Relaxed surfaces of Ga4Sc2O9 (C2/m)

Miller indices refer to the conventional cell with roughly a = 12.6 Å, b = 3.1 Å, c = 17.7 Å, beta = 102.7°. A slab's termination, or an adsorbate's site, needn't be the most stable one. Unless it was free, the lattice is the bulk crystal's, which may come from another functional.

A (100) slab (16 Ga, 36 O and 8 Sc atoms), relaxed in r2SCAN:
60
Lattice="3.123 0 0 0 17.7341 0 0 0 25.3561" pbc="T T F"
O 0 0.364 7.517
O 0 12.081 7.463
O 0 14.795 7.486
O 0 8.757 7.61
O 0 3.066 7.681
O 0 6.292 7.707
Sc 1.561 13.436 7.722
Sc 1.561 1.698 7.84
Ga 1.561 7.532 7.925
Ga 0 10.461 8.346
Ga 0 16.439 8.326
Ga 0 4.663 8.593
O 1.561 10.5 9.375
O 1.561 16.451 9.362
O 1.561 4.67 9.63
O 1.561 13.417 9.741
O 1.561 7.534 9.82
O 1.561 1.666 9.858
Ga 0 13.467 10.747
Ga 0 7.529 10.809
Ga 0 1.732 10.857
Sc 1.561 16.394 11.441
Sc 1.561 10.451 11.455
Ga 1.561 4.562 11.57
O 0 9.148 11.636
O 0 15.088 11.563
O 0 0.105 11.728
O 0 3.373 11.664
O 0 11.903 11.713
O 0 5.948 11.774
O 1.561 4.794 13.582
O 1.561 10.636 13.628
O 1.561 16.573 13.643
O 1.561 1.593 13.72
O 1.561 7.369 13.693
Ga 0 6.18 13.786
O 1.561 13.388 13.793
Sc 0 0.291 13.901
Sc 0 12.082 13.915
Ga 1.561 3.213 14.547
Ga 1.561 9.01 14.5
Ga 1.561 15.008 14.609
O 0 3.208 15.536
O 0 9.075 15.498
O 0 15.058 15.615
O 0 6.072 15.726
O 0 0.241 15.981
O 0 12.025 15.994
Ga 1.561 6.079 16.763
Ga 1.561 0.28 17.01
Ga 1.561 12.036 17.03
Ga 0 3.209 17.431
Sc 0 9.043 17.516
O 1.561 4.449 17.649
Sc 0 15.039 17.634
O 1.561 1.985 17.746
O 1.561 7.676 17.675
O 1.561 10.377 17.839
O 1.561 13.681 17.87
O 1.561 16.394 17.893

A (100) slab with H added as an adsorbate (32 Ga, 1 H, 72 O and 16 Sc atoms, net moment 0.2 μB), relaxed in r2SCAN with the first 78 atoms held:
121
Lattice="6.246 0 0 0 17.7341 0 0 0 25.3561" pbc="T T F"
O 0 12.081 6.213
O 3.123 12.081 6.213
O 0 14.795 6.236
O 3.123 14.795 6.236
O 0 0.364 6.267
O 3.123 0.364 6.267
O 0 3.066 6.431
O 3.123 3.066 6.431
O 0 8.757 6.36
O 3.123 8.757 6.36
O 0 6.292 6.457
O 3.123 6.292 6.457
Sc 1.561 13.436 6.472
Sc 4.684 13.436 6.472
Sc 1.561 1.698 6.59
Sc 4.684 1.698 6.59
Ga 1.561 7.532 6.675
Ga 4.684 7.532 6.675
Ga 0 10.461 7.096
Ga 3.123 10.461 7.096
Ga 0 16.439 7.076
Ga 3.123 16.439 7.076
Ga 0 4.663 7.343
Ga 3.123 4.663 7.343
O 1.561 10.5 8.125
O 4.684 10.5 8.125
O 1.561 16.451 8.112
O 4.684 16.451 8.112
O 1.561 4.67 8.38
O 4.684 4.67 8.38
O 1.561 13.417 8.491
O 4.684 13.417 8.491
O 1.561 1.666 8.608
O 4.684 1.666 8.608
O 1.561 7.534 8.57
O 4.684 7.534 8.57
Ga 0 13.467 9.497
Ga 3.123 13.467 9.497
Ga 0 1.732 9.607
Ga 3.123 1.732 9.607
Ga 0 7.529 9.559
Ga 3.123 7.529 9.559
Sc 1.561 10.451 10.205
Sc 4.684 10.451 10.205
Sc 1.561 16.394 10.191
Sc 4.684 16.394 10.191
Ga 1.561 4.562 10.32
Ga 4.684 4.562 10.32
O 0 15.088 10.313
O 3.123 15.088 10.313
O 0 3.373 10.413
O 3.123 3.373 10.413
O 0 9.148 10.386
O 3.123 9.148 10.386
O 0 0.105 10.478
O 3.123 0.105 10.478
O 0 5.948 10.524
O 3.123 5.948 10.524
O 0 11.903 10.463
O 3.123 11.903 10.463
O 1.561 4.794 12.332
O 4.684 4.794 12.332
O 1.561 7.369 12.443
O 4.684 7.369 12.443
O 1.561 10.636 12.378
O 4.684 10.636 12.378
O 1.561 16.573 12.393
O 4.684 16.573 12.393
O 1.561 1.593 12.47
O 4.684 1.593 12.47
Ga 0 6.18 12.536
Ga 3.123 6.18 12.536
O 1.561 13.388 12.543
O 4.684 13.388 12.543
Sc 0 0.291 12.651
Sc 3.123 0.291 12.651
Sc 0 12.082 12.665
Sc 3.123 12.082 12.665
Ga 1.562 9.016 13.237
Ga 4.685 9.009 13.244
Ga 1.558 3.212 13.297
Ga 4.68 3.217 13.295
Ga 1.561 15.01 13.356
Ga 4.684 15.007 13.355
O -0.001 3.222 14.318
O 3.116 3.225 14.319
O 0.003 9.065 14.257
O 3.12 9.065 14.257
O 3.123 15.051 14.37
O 6.245 15.052 14.37
O -0.001 6.061 14.489
O 3.139 6.065 14.485
O 0 0.235 14.739
O 3.108 0.231 14.737
O 0 12.014 14.749
O 3.123 12.014 14.75
Ga 1.571 6.217 15.44
Ga 4.692 6.054 15.556
Ga 4.676 0.194 15.747
Ga 1.555 0.27 15.779
Ga 1.561 12.032 15.781
Ga 4.684 12.035 15.779
Ga 3.195 3.095 16.208
Ga 6.151 3.072 16.205
Sc 3.132 9.069 16.271
Sc 6.24 9.069 16.271
O 4.691 4.4 16.446
O 4.687 7.674 16.443
Sc 0.001 15.013 16.389
Sc 3.117 15.012 16.389
O 4.668 1.872 16.546
O 1.553 2.031 16.501
O 1.564 7.712 16.477
O 1.602 4.629 16.551
O 1.563 10.385 16.607
O 4.686 10.385 16.61
O 1.559 13.663 16.636
O 4.683 13.662 16.635
O 4.681 16.344 16.664
O 1.559 16.38 16.657
H 1.595 4.886 17.486

A (100) slab (32 Ga, 72 O and 16 Sc atoms), relaxed in HSE06+D4 with the first 78 atoms held:
120
Lattice="6.246 0 0 0 17.7341 0 0 0 25.3561" pbc="T T F"
O 0 12.081 6.213
O 3.123 12.081 6.213
O 0 14.795 6.236
O 3.123 14.795 6.236
O 0 0.364 6.267
O 3.123 0.364 6.267
O 0 3.066 6.431
O 3.123 3.066 6.431
O 0 8.757 6.36
O 3.123 8.757 6.36
O 0 6.292 6.457
O 3.123 6.292 6.457
Sc 1.561 13.436 6.472
Sc 4.684 13.436 6.472
Sc 1.561 1.698 6.59
Sc 4.684 1.698 6.59
Ga 1.561 7.532 6.675
Ga 4.684 7.532 6.675
Ga 0 10.461 7.096
Ga 3.123 10.461 7.096
Ga 0 16.439 7.076
Ga 3.123 16.439 7.076
Ga 0 4.663 7.343
Ga 3.123 4.663 7.343
O 1.561 10.5 8.125
O 4.684 10.5 8.125
O 1.561 16.451 8.112
O 4.684 16.451 8.112
O 1.561 4.67 8.38
O 4.684 4.67 8.38
O 1.561 13.417 8.491
O 4.684 13.417 8.491
O 1.561 1.666 8.608
O 4.684 1.666 8.608
O 1.561 7.534 8.57
O 4.684 7.534 8.57
Ga 0 13.467 9.497
Ga 3.123 13.467 9.497
Ga 0 1.732 9.607
Ga 3.123 1.732 9.607
Ga 0 7.529 9.559
Ga 3.123 7.529 9.559
Sc 1.561 10.451 10.205
Sc 4.684 10.451 10.205
Sc 1.561 16.394 10.191
Sc 4.684 16.394 10.191
Ga 1.561 4.562 10.32
Ga 4.684 4.562 10.32
O 0 15.088 10.313
O 3.123 15.088 10.313
O 0 3.373 10.413
O 3.123 3.373 10.413
O 0 9.148 10.386
O 3.123 9.148 10.386
O 0 0.105 10.478
O 3.123 0.105 10.478
O 0 5.948 10.524
O 3.123 5.948 10.524
O 0 11.903 10.463
O 3.123 11.903 10.463
O 1.561 4.794 12.332
O 4.684 4.794 12.332
O 1.561 7.369 12.443
O 4.684 7.369 12.443
O 1.561 10.636 12.378
O 4.684 10.636 12.378
O 1.561 16.573 12.393
O 4.684 16.573 12.393
O 1.561 1.593 12.47
O 4.684 1.593 12.47
Ga 0 6.18 12.536
Ga 3.123 6.18 12.536
O 1.561 13.388 12.543
O 4.684 13.388 12.543
Sc 0 0.291 12.651
Sc 3.123 0.291 12.651
Sc 0 12.082 12.665
Sc 3.123 12.082 12.665
Ga 1.561 9.009 13.232
Ga 4.684 9.009 13.232
Ga 1.561 3.212 13.277
Ga 4.684 3.212 13.277
Ga 1.561 15.007 13.343
Ga 4.684 15.007 13.343
O 0 9.075 14.22
O 3.123 9.075 14.22
O 0 3.209 14.255
O 3.123 3.209 14.255
O 0 15.059 14.338
O 3.123 15.059 14.338
O 0 6.071 14.461
O 3.123 6.071 14.461
O 0 0.238 14.712
O 3.123 0.238 14.712
O 0 12.022 14.726
O 3.123 12.022 14.726
Ga 1.561 6.079 15.485
Ga 4.684 6.079 15.485
Ga 1.561 0.279 15.729
Ga 4.684 0.279 15.729
Ga 1.561 12.036 15.75
Ga 4.684 12.036 15.75
Ga 0 3.21 16.139
Ga 3.123 3.21 16.139
Sc 0 9.044 16.224
Sc 3.123 9.044 16.224
Sc 0 15.039 16.343
Sc 3.123 15.039 16.343
O 1.561 4.446 16.358
O 4.684 4.446 16.358
O 1.561 7.683 16.381
O 4.684 7.683 16.381
O 1.561 1.986 16.451
O 4.684 1.986 16.451
O 1.561 10.371 16.544
O 4.684 10.371 16.544
O 1.561 13.686 16.575
O 4.684 13.686 16.575
O 1.561 16.387 16.6
O 4.684 16.387 16.6

A (100) slab with H added as an adsorbate (32 Ga, 1 H, 72 O and 16 Sc atoms), relaxed in HSE06+D4 with the first 78 atoms held:
121
Lattice="6.246 0 0 0 17.7341 0 0 0 25.3561" pbc="T T F"
O 0 12.081 6.213
O 3.123 12.081 6.213
O 0 14.795 6.236
O 3.123 14.795 6.236
O 0 0.364 6.267
O 3.123 0.364 6.267
O 0 3.066 6.431
O 3.123 3.066 6.431
O 0 8.757 6.36
O 3.123 8.757 6.36
O 0 6.292 6.457
O 3.123 6.292 6.457
Sc 1.561 13.436 6.472
Sc 4.684 13.436 6.472
Sc 1.561 1.698 6.59
Sc 4.684 1.698 6.59
Ga 1.561 7.532 6.675
Ga 4.684 7.532 6.675
Ga 0 10.461 7.096
Ga 3.123 10.461 7.096
Ga 0 16.439 7.076
Ga 3.123 16.439 7.076
Ga 0 4.663 7.343
Ga 3.123 4.663 7.343
O 1.561 10.5 8.125
O 4.684 10.5 8.125
O 1.561 16.451 8.112
O 4.684 16.451 8.112
O 1.561 4.67 8.38
O 4.684 4.67 8.38
O 1.561 13.417 8.491
O 4.684 13.417 8.491
O 1.561 1.666 8.608
O 4.684 1.666 8.608
O 1.561 7.534 8.57
O 4.684 7.534 8.57
Ga 0 13.467 9.497
Ga 3.123 13.467 9.497
Ga 0 1.732 9.607
Ga 3.123 1.732 9.607
Ga 0 7.529 9.559
Ga 3.123 7.529 9.559
Sc 1.561 10.451 10.205
Sc 4.684 10.451 10.205
Sc 1.561 16.394 10.191
Sc 4.684 16.394 10.191
Ga 1.561 4.562 10.32
Ga 4.684 4.562 10.32
O 0 15.088 10.313
O 3.123 15.088 10.313
O 0 3.373 10.413
O 3.123 3.373 10.413
O 0 9.148 10.386
O 3.123 9.148 10.386
O 0 0.105 10.478
O 3.123 0.105 10.478
O 0 5.948 10.524
O 3.123 5.948 10.524
O 0 11.903 10.463
O 3.123 11.903 10.463
O 1.561 4.794 12.332
O 4.684 4.794 12.332
O 1.561 7.369 12.443
O 4.684 7.369 12.443
O 1.561 10.636 12.378
O 4.684 10.636 12.378
O 1.561 16.573 12.393
O 4.684 16.573 12.393
O 1.561 1.593 12.47
O 4.684 1.593 12.47
Ga 0 6.18 12.536
Ga 3.123 6.18 12.536
O 1.561 13.388 12.543
O 4.684 13.388 12.543
Sc 0 0.291 12.651
Sc 3.123 0.291 12.651
Sc 0 12.082 12.665
Sc 3.123 12.082 12.665
Ga 1.562 9.014 13.22
Ga 4.684 9.008 13.227
Ga 1.56 3.211 13.279
Ga 4.683 3.217 13.276
Ga 1.561 15.008 13.34
Ga 4.684 15.006 13.338
O 0.003 9.066 14.227
O 3.12 9.067 14.227
O 0.002 3.224 14.288
O 3.118 3.226 14.288
O 3.123 15.051 14.343
O 6.245 15.052 14.343
O 3.135 6.064 14.469
O 6.244 6.061 14.471
O 0.003 0.228 14.717
O 3.111 0.226 14.715
O 0 12.012 14.728
O 3.123 12.012 14.729
Ga 1.567 6.213 15.416
Ga 4.689 6.053 15.527
Ga 4.679 0.192 15.715
Ga 1.558 0.27 15.748
Ga 1.561 12.032 15.749
Ga 4.684 12.035 15.748
Ga 3.202 3.09 16.168
Ga 6.153 3.074 16.167
Sc 3.131 9.069 16.227
Sc 6.24 9.069 16.227
Sc 0.002 15.013 16.346
Sc 3.118 15.012 16.346
O 4.689 4.396 16.402
O 1.563 7.724 16.425
O 4.685 7.682 16.395
O 4.675 1.872 16.498
O 1.557 2.032 16.454
O 1.592 4.632 16.522
O 1.562 10.381 16.56
O 4.685 10.38 16.562
O 1.56 13.669 16.589
O 4.684 13.667 16.588
O 4.683 16.336 16.617
O 1.56 16.373 16.611
H 1.587 4.864 17.461
